Relaxed structures from a DFT study of these cases:
- the reaction C6H6N* + H2O → aniline + OH* at a full inhibitor layer of aniline (bound by aniline + OH* → C6H6N* + H2O; 2.3 per nm²) on hydroxylated monoclinic ZrO2(-111), with 4.5 bridging OH per nm²
- H2O adsorbed on a full inhibitor layer of aniline (bound by aniline + OH* → C6H6N* + H2O; 2.3 per nm²) on hydroxylated monoclinic ZrO2(-111), with 4.5 bridging OH per nm²

They can include metastable forms and reference structures, such as a clean host or a free molecule. Learned potentials proposed many of the starting structures, and made any amorphous part.

A slab (C18H29N3O76Zr36), relaxed in r2SCAN+rVV10 with the first 45 atoms held:
162
Lattice="11.9703 0 0 -4.9808 11.1149 0 0 0 30" pbc="T T F"
H 0.136 2.003 6.001
H 6.455 5.707 6.001
H 0.808 9.414 6
H 7.439 2.711 6.131
H 1.79 6.416 6.131
H -3.862 10.115 6.135
O -0.314 2.757 6.399
O 6.005 6.461 6.4
O 0.357 10.167 6.4
O 7.946 3.331 6.665
O 2.297 7.037 6.664
O -3.355 10.739 6.665
O 10.665 0.424 7.316
O 5.014 4.129 7.315
O -0.636 7.834 7.316
O 4.149 0.677 7.63
O 8.146 0.699 7.563
Zr 9.684 2.355 7.648
O -1.501 4.382 7.631
O 2.496 4.404 7.561
Zr 4.033 6.059 7.648
O -3.155 8.109 7.562
O 4.819 8.087 7.63
Zr -1.617 9.764 7.648
Zr 3.741 2.632 8.046
Zr -1.91 6.337 8.046
Zr 4.411 10.042 8.046
Zr 6.226 0.108 8.101
Zr 0.575 3.813 8.1
Zr 6.894 7.518 8.101
O 1.751 2.014 8.175
O 8.07 5.719 8.178
O 2.42 9.424 8.178
Zr 0.501 0.4 8.405
Zr 6.821 4.106 8.405
Zr 1.17 7.811 8.405
O 5.89 2.14 8.743
O 0.24 5.845 8.743
O 6.559 9.55 8.743
O -0.659 2.231 9.026
O 5.661 5.936 9.027
O 0.01 9.641 9.027
O 8.57 3.07 9.241
O 2.919 6.775 9.241
O -2.731 10.48 9.241
O 3.797 3.017 9.988
O -1.854 6.718 9.987
O 4.461 10.431 9.99
O 6.681 0.179 10.312
O 1.028 3.885 10.311
O 7.344 7.589 10.305
O 0.247 0.322 10.539
O 6.568 4.021 10.541
O 0.92 7.728 10.538
Zr 5.554 2.033 10.866
Zr -0.097 5.734 10.858
Zr 6.211 9.451 10.87
O 4.253 0.465 11.06
O -1.4 4.173 11.068
Zr 6.059 6.031 11.13
O 4.913 7.877 11.053
Zr 0.413 9.736 11.129
Zr -0.261 2.328 11.154
Zr 8.619 3.538 11.27
Zr 2.968 7.244 11.266
Zr -2.683 10.947 11.258
O 9.749 1.739 11.418
O 4.098 5.44 11.418
O -1.547 9.144 11.41
Zr 8.441 0.164 11.602
Zr 2.785 3.866 11.589
Zr -2.873 7.58 11.576
O 1.816 1.857 11.888
O 8.125 5.568 11.888
O 2.474 9.269 11.902
O 7.306 1.984 12.076
O 1.646 5.688 12.076
O -3.999 9.399 12.052
O -1.093 6.665 12.447
O 4.542 2.943 12.456
O 5.212 10.365 12.464
O 6.127 6.511 13.138
O -0.196 2.772 13.171
O 0.475 10.189 13.153
O 8.943 3.639 13.485
O 3.285 7.324 13.466
O -2.347 11.011 13.462
O 8.122 0.047 13.732
O 2.473 3.762 13.717
O -3.178 7.479 13.691
Zr 1.54 1.742 14.026
Zr 7.844 5.468 14.03
Zr 2.219 9.166 14.046
O 0.242 0.193 14.301
O 6.539 3.902 14.285
Zr 7.708 2.062 14.387
Zr 4.554 3.306 14.436
Zr 2.061 5.761 14.372
Zr -1.105 7.007 14.411
O 0.923 7.606 14.382
Zr -3.6 9.468 14.37
O 5.742 1.461 14.537
O 6.393 8.881 14.497
Zr 5.215 10.709 14.472
O 0.069 5.195 14.581
Zr -0.579 10.973 14.638
Zr -1.256 3.581 14.711
Zr 5.08 7.29 14.654
O 9.776 1.64 14.956
O 4.123 5.343 14.963
O -1.532 9.032 15.01
O 3.311 1.697 15.138
O -2.371 5.47 15.139
O 3.968 9.095 15.145
O 0.528 2.652 15.706
O 6.739 6.362 15.691
O 1.099 10.103 15.721
H 1.071 3.318 16.148
H 6.596 5.754 16.432
N 7.705 2.573 16.509
H 0.076 7.611 16.539
H 1.026 9.537 16.495
N -3.764 9.659 16.526
H 11.554 0.636 16.631
N 2.011 5.793 16.559
H 5.151 1.957 16.694
H 8.637 2.754 16.864
H -3.169 8.937 16.923
O -1.529 3.845 17.007
H 2.827 5.335 16.953
H -1.741 4.786 17.123
C 6.166 10.851 17.081
C 5.408 2.873 17.203
C 6.998 9.71 17.185
C 6.774 3.237 17.258
C -0.027 6.868 17.325
C 1.01 5.918 17.484
H 9.27 0.653 17.573
H -0.775 3.665 17.586
C 4.903 10.879 17.678
H 3.413 3.195 17.872
C 4.437 3.553 17.929
C 6.503 8.627 17.942
H 7.118 7.737 18.033
C 7.1 4.312 18.12
H -1.835 7.725 18.081
H 8.14 4.603 18.229
C -1.075 6.965 18.232
C 4.425 9.788 18.389
C 5.246 8.669 18.524
C 0.941 5.107 18.644
C 4.772 4.636 18.733
H 1.73 4.385 18.824
C 6.119 4.987 18.833
H 3.438 9.808 18.835
H 4.893 7.809 19.084
H 4.019 5.171 19.299
C -1.142 6.129 19.343
C -0.107 5.216 19.547
H 6.412 5.804 19.485
H -1.957 6.21 20.05
H -0.12 4.573 20.42

A slab (C18H29N3O76Zr36), relaxed in r2SCAN+rVV10 with the first 45 atoms held:
162
Lattice="11.9703 0 0 -4.9808 11.1149 0 0 0 30" pbc="T T F"
H 0.136 2.003 6.001
H 6.455 5.707 6.001
H 0.808 9.414 6
H 7.439 2.711 6.131
H 1.79 6.416 6.131
H -3.862 10.115 6.135
O -0.314 2.757 6.399
O 6.005 6.461 6.4
O 0.357 10.167 6.4
O 7.946 3.331 6.665
O 2.297 7.037 6.664
O -3.355 10.739 6.665
O 10.665 0.424 7.316
O 5.014 4.129 7.315
O -0.636 7.834 7.316
O 4.149 0.677 7.63
O 8.146 0.699 7.563
Zr 9.684 2.355 7.648
O -1.501 4.382 7.631
O 2.496 4.404 7.561
Zr 4.033 6.059 7.648
O -3.155 8.109 7.562
O 4.819 8.087 7.63
Zr -1.617 9.764 7.648
Zr 3.741 2.632 8.046
Zr -1.91 6.337 8.046
Zr 4.411 10.042 8.046
Zr 6.226 0.108 8.101
Zr 0.575 3.813 8.1
Zr 6.894 7.518 8.101
O 1.751 2.014 8.175
O 8.07 5.719 8.178
O 2.42 9.424 8.178
Zr 0.501 0.4 8.405
Zr 6.821 4.106 8.405
Zr 1.17 7.811 8.405
O 5.89 2.14 8.743
O 0.24 5.845 8.743
O 6.559 9.55 8.743
O -0.659 2.231 9.026
O 5.661 5.936 9.027
O 0.01 9.641 9.027
O 8.57 3.07 9.241
O 2.919 6.775 9.241
O -2.731 10.48 9.241
O 3.8 3.024 9.986
O -1.853 6.72 9.988
O 4.462 10.434 9.99
O 6.683 0.182 10.312
O 1.028 3.888 10.31
O 7.345 7.587 10.305
O 0.246 0.321 10.539
O 6.569 4.021 10.541
O 0.918 7.728 10.539
Zr 5.554 2.034 10.865
Zr -0.099 5.737 10.861
Zr 6.211 9.449 10.868
O 4.25 0.467 11.045
O 4.913 7.877 11.046
Zr -0.261 2.327 11.146
O -1.402 4.171 11.062
Zr 6.059 6.031 11.13
Zr 0.413 9.738 11.13
Zr 8.619 3.539 11.272
Zr 2.967 7.25 11.266
Zr -2.681 10.949 11.255
O 9.751 1.738 11.425
O 4.101 5.444 11.426
O -1.545 9.143 11.418
Zr 8.439 0.163 11.604
Zr 2.786 3.869 11.585
Zr -2.872 7.576 11.579
O 1.816 1.863 11.876
O 8.124 5.566 11.893
O 2.472 9.273 11.9
O 7.308 1.988 12.081
O 1.648 5.69 12.074
O -3.999 9.396 12.051
O 4.542 2.94 12.454
O -1.104 6.647 12.457
O 5.204 10.349 12.467
O 6.138 6.531 13.137
O 0.486 10.224 13.143
O -0.192 2.777 13.165
O -2.343 11.029 13.45
O 8.953 3.651 13.494
O 3.287 7.336 13.46
O 8.124 0.052 13.736
O 2.472 3.762 13.714
O -3.181 7.476 13.697
Zr 1.552 1.742 14.014
Zr 7.85 5.48 14.04
Zr 2.212 9.175 14.052
O 0.235 0.2 14.255
O 6.544 3.914 14.278
O 0.901 7.608 14.31
Zr 7.702 2.068 14.393
Zr 4.554 3.317 14.433
Zr 2.061 5.769 14.36
Zr -1.099 7.037 14.421
Zr -3.597 9.48 14.354
O 5.744 1.476 14.549
O 6.397 8.895 14.536
Zr 5.216 10.71 14.469
O 0.082 5.178 14.605
Zr 5.078 7.297 14.642
Zr -0.575 10.982 14.64
Zr -1.243 3.563 14.695
O 4.122 5.349 14.94
O 9.77 1.64 14.966
O -1.531 9.047 14.956
O 3.311 1.706 15.139
O -2.371 5.476 15.184
O 3.966 9.102 15.159
O 0.514 2.619 15.7
O 6.729 6.379 15.7
O 1.079 10.082 15.706
H 1.074 3.209 16.217
H 11.563 0.656 16.523
N 7.676 2.575 16.521
H 6.601 5.783 16.453
N 2.11 6.183 16.514
H 0.998 9.509 16.48
N -3.677 9.741 16.498
H -0.483 5.955 16.632
H 5.072 2.112 16.664
H 8.609 2.692 16.898
H -1.992 4.728 16.914
H 3.056 6.188 16.882
H -3.001 9.114 16.924
O -1.602 3.839 17.03
C 6.252 10.907 17.091
C 5.381 3.02 17.165
C -0.123 6.787 17.221
C 7.14 9.816 17.244
C 6.769 3.284 17.259
C 1.277 6.955 17.284
H -0.855 3.905 17.633
H 9.382 0.708 17.666
H 3.387 3.53 17.744
C 4.438 3.785 17.843
C 5.057 10.97 17.808
H -2.064 7.385 17.893
C -0.996 7.574 17.962
C 7.142 4.324 18.147
C 1.75 7.967 18.146
H 2.819 8.146 18.204
C 6.765 8.809 18.156
H 8.195 4.525 18.309
H 7.415 7.949 18.278
C 4.825 4.846 18.652
C 4.709 9.967 18.7
C 6.191 5.08 18.818
C -0.512 8.583 18.785
C 0.87 8.76 18.87
C 5.58 8.891 18.869
H 4.091 5.443 19.179
H 3.787 10.028 19.264
H -1.188 9.21 19.352
H 6.524 5.869 19.484
H 1.269 9.543 19.506
H 5.325 8.099 19.567

A slab (C18H27N3O75Zr36), relaxed in r2SCAN+rVV10 with the first 45 atoms held:
159
Lattice="11.9703 0 0 -4.9808 11.1149 0 0 0 30" pbc="T T F"
H 0.136 2.003 6.001
H 6.455 5.707 6.001
H 0.808 9.414 6
H 7.439 2.711 6.131
H 1.79 6.416 6.131
H -3.862 10.115 6.135
O -0.314 2.757 6.399
O 6.005 6.461 6.4
O 0.357 10.167 6.4
O 7.946 3.331 6.665
O 2.297 7.037 6.664
O -3.355 10.739 6.665
O 10.665 0.424 7.316
O 5.014 4.129 7.315
O -0.636 7.834 7.316
O 4.149 0.677 7.63
O 8.146 0.699 7.563
Zr 9.684 2.355 7.648
O -1.501 4.382 7.631
O 2.496 4.404 7.561
Zr 4.033 6.059 7.648
O -3.155 8.109 7.562
O 4.819 8.087 7.63
Zr -1.617 9.764 7.648
Zr 3.741 2.632 8.046
Zr -1.91 6.337 8.046
Zr 4.411 10.042 8.046
Zr 6.226 0.108 8.101
Zr 0.575 3.813 8.1
Zr 6.894 7.518 8.101
O 1.751 2.014 8.175
O 8.07 5.719 8.178
O 2.42 9.424 8.178
Zr 0.501 0.4 8.405
Zr 6.821 4.106 8.405
Zr 1.17 7.811 8.405
O 5.89 2.14 8.743
O 0.24 5.845 8.743
O 6.559 9.55 8.743
O -0.659 2.231 9.026
O 5.661 5.936 9.027
O 0.01 9.641 9.027
O 8.57 3.07 9.241
O 2.919 6.775 9.241
O -2.731 10.48 9.241
O 3.798 3.023 9.989
O -1.853 6.727 9.99
O 4.464 10.432 9.991
O 6.682 0.18 10.31
O 1.029 3.884 10.307
O 7.347 7.591 10.308
O 0.249 0.319 10.538
O 6.568 4.022 10.541
O 0.92 7.73 10.54
Zr 5.552 2.033 10.866
Zr -0.102 5.74 10.865
Zr 6.213 9.447 10.87
O 4.248 0.468 11.045
O 4.913 7.878 11.048
Zr -0.258 2.322 11.125
O -1.403 4.175 11.055
Zr 6.061 6.034 11.131
Zr 0.413 9.739 11.132
Zr 8.615 3.54 11.264
Zr 2.967 7.248 11.269
Zr -2.681 10.951 11.262
O 9.753 1.738 11.419
O 4.103 5.441 11.428
O -1.544 9.149 11.425
Zr 8.441 0.163 11.603
Zr 2.786 3.868 11.59
Zr -2.866 7.577 11.591
O 1.812 1.861 11.893
O 8.127 5.572 11.891
O 2.472 9.274 11.904
O 7.303 1.98 12.076
O 1.65 5.689 12.069
O -3.996 9.397 12.06
O 4.539 2.935 12.463
O -1.097 6.658 12.465
O 5.209 10.355 12.469
O -0.183 2.802 13.132
O 6.141 6.535 13.136
O 0.487 10.236 13.145
O 8.933 3.633 13.45
O 3.286 7.334 13.464
O -2.346 11.042 13.464
O 8.131 0.059 13.741
O 2.473 3.764 13.721
O -3.173 7.471 13.717
Zr 1.547 1.758 14.039
Zr 7.857 5.472 14.039
Zr 2.211 9.177 14.054
O 0.236 0.219 14.27
O 6.54 3.914 14.266
O 0.908 7.615 14.347
Zr 7.705 2.074 14.384
Zr 4.555 3.324 14.442
Zr 2.062 5.768 14.37
Zr -1.095 7.019 14.447
Zr -3.589 9.484 14.363
O 6.399 8.906 14.529
Zr 5.22 10.714 14.472
O 5.747 1.485 14.584
Zr -1.249 3.579 14.607
O 0.086 5.184 14.55
Zr 5.086 7.3 14.642
Zr -0.573 10.985 14.648
O 9.782 1.665 14.957
O 4.124 5.359 14.956
O -1.525 9.054 14.966
O -2.347 5.407 15.144
O 3.305 1.72 15.157
O 3.968 9.1 15.155
O 0.417 2.681 15.72
O 6.748 6.385 15.687
O 1.082 10.088 15.71
H 0.951 3.288 16.249
H 0.959 9.471 16.446
H 11.54 0.654 16.545
N 7.768 2.648 16.495
H 6.656 5.825 16.472
N 2.017 6.041 16.539
N -3.69 9.738 16.503
H 5.167 2.199 16.691
H -0.601 5.629 16.776
H 8.707 2.727 16.87
H 2.959 6.129 16.91
H -3.019 9.107 16.933
C 6.221 10.888 17.082
C 5.492 3.102 17.195
C -0.255 6.54 17.241
C 7.113 9.799 17.23
C 6.881 3.363 17.257
C 1.132 6.805 17.265
H 9.329 0.661 17.635
H 3.518 3.619 17.84
C 5.008 10.925 17.771
C 4.573 3.863 17.909
H -2.219 7.09 17.874
C -1.165 7.351 17.913
C 1.55 7.912 18.035
C 7.29 4.399 18.128
H 2.609 8.15 18.073
C 6.726 8.773 18.115
H 8.351 4.612 18.225
H 7.384 7.919 18.238
C -0.738 8.458 18.635
C 4.644 9.898 18.628
C 4.993 4.91 18.721
C 0.633 8.713 18.703
C 6.363 5.146 18.842
C 5.522 8.828 18.799
H -1.445 9.096 19.151
H 3.708 9.938 19.17
H 4.277 5.499 19.281
H 0.993 9.564 19.272
H 6.718 5.929 19.504
H 5.259 8.02 19.475

A slab (C12H22N2O76Zr36), relaxed in r2SCAN+rVV10 with the first 45 atoms held:
148
Lattice="11.9703 0 0 -4.9808 11.1149 0 0 0 30" pbc="T T F"
H 0.136 2.003 6.001
H 6.455 5.707 6.001
H 0.808 9.414 6
H 7.439 2.711 6.131
H 1.79 6.416 6.131
H -3.862 10.115 6.135
O -0.314 2.757 6.399
O 6.005 6.461 6.4
O 0.357 10.167 6.4
O 7.946 3.331 6.665
O 2.297 7.037 6.664
O -3.355 10.739 6.665
O 10.665 0.424 7.316
O 5.014 4.129 7.315
O -0.636 7.834 7.316
O 4.149 0.677 7.63
O 8.146 0.699 7.563
Zr 9.684 2.355 7.648
O -1.501 4.382 7.631
O 2.496 4.404 7.561
Zr 4.033 6.059 7.648
O -3.155 8.109 7.562
O 4.819 8.087 7.63
Zr -1.617 9.764 7.648
Zr 3.741 2.632 8.046
Zr -1.91 6.337 8.046
Zr 4.411 10.042 8.046
Zr 6.226 0.108 8.101
Zr 0.575 3.813 8.1
Zr 6.894 7.518 8.101
O 1.751 2.014 8.175
O 8.07 5.719 8.178
O 2.42 9.424 8.178
Zr 0.501 0.4 8.405
Zr 6.821 4.106 8.405
Zr 1.17 7.811 8.405
O 5.89 2.14 8.743
O 0.24 5.845 8.743
O 6.559 9.55 8.743
O -0.659 2.231 9.026
O 5.661 5.936 9.027
O 0.01 9.641 9.027
O 8.57 3.07 9.241
O 2.919 6.775 9.241
O -2.731 10.48 9.241
O 3.802 3.01 9.997
O -1.851 6.736 9.983
O 4.455 10.417 9.991
O 6.69 0.193 10.323
O 1.031 3.881 10.314
O 7.342 7.595 10.3
O 0.247 0.324 10.543
O 6.568 4.013 10.543
O 0.916 7.729 10.538
Zr 5.558 2.029 10.861
Zr -0.099 5.741 10.863
Zr 6.217 9.444 10.858
O 4.249 0.472 11.032
O -1.403 4.176 11.035
Zr 6.057 6.033 11.123
O 4.913 7.868 11.063
Zr 0.409 9.741 11.136
Zr -0.272 2.331 11.167
Zr 8.625 3.55 11.249
Zr 2.963 7.235 11.274
Zr -2.684 10.961 11.269
O 9.734 1.734 11.399
O 4.098 5.425 11.415
O -1.538 9.157 11.436
Zr 8.441 0.152 11.613
Zr 2.774 3.865 11.59
Zr -2.865 7.586 11.576
O 1.804 1.867 11.906
O 8.123 5.589 11.865
O 2.458 9.254 11.909
O -3.991 9.401 12.048
O 7.303 1.992 12.136
O 1.643 5.683 12.07
O 5.2 10.33 12.448
O 4.569 2.923 12.477
O -1.102 6.66 12.451
O 6.119 6.464 13.137
O 0.491 10.289 13.15
O -0.219 2.788 13.176
O 8.95 3.678 13.392
O 3.284 7.288 13.474
O -2.331 11.055 13.468
O 8.088 0.018 13.731
O 2.48 3.766 13.713
O -3.178 7.482 13.697
Zr 1.509 1.766 14.044
Zr 7.87 5.488 14.009
Zr 2.212 9.162 14.056
O 0.257 0.173 14.266
Zr 7.774 2.091 14.334
O 0.901 7.601 14.324
Zr 4.571 3.301 14.427
O 6.585 3.915 14.406
Zr 2.028 5.738 14.396
Zr -1.094 7.025 14.429
Zr -3.572 9.484 14.364
Zr 5.228 10.654 14.441
O 6.416 8.833 14.5
O 0.059 5.168 14.581
Zr 5.079 7.275 14.642
O 9.832 1.534 14.698
Zr -1.355 3.564 14.734
Zr -0.556 10.998 14.67
O 5.822 1.53 14.783
O 4.138 5.307 15.032
O -1.517 9.072 14.968
O 3.322 1.735 15.14
O -2.357 5.482 15.125
O 3.967 9.065 15.153
O 0.384 2.648 15.737
O 6.712 6.332 15.735
O 1.084 10.052 15.711
O 8.733 3.113 16.047
H 6.354 5.566 16.198
H 0.9 3.185 16.35
H 0.944 9.424 16.436
H 11.589 0.684 16.52
H 8.327 3.88 16.465
N 2.003 6.086 16.548
N -3.731 9.703 16.507
H -0.604 5.636 16.797
H 2.943 6.194 16.915
H -3.1 9.039 16.949
C 6.217 10.932 17.039
C 7.049 9.797 17.193
C -0.273 6.553 17.259
C 1.109 6.842 17.273
H 9.384 0.818 17.568
C 4.991 11.029 17.698
H -2.241 7.065 17.909
C -1.193 7.348 17.936
C 1.512 7.957 18.038
C 6.58 8.776 18.046
H 2.566 8.215 18.067
H 7.188 7.887 18.175
C 4.549 10.008 18.526
C -0.78 8.463 18.655
C 0.585 8.742 18.712
C 5.362 8.888 18.697
H 3.604 10.091 19.048
H -1.495 9.087 19.176
H 0.935 9.598 19.279
H 5.04 8.085 19.353
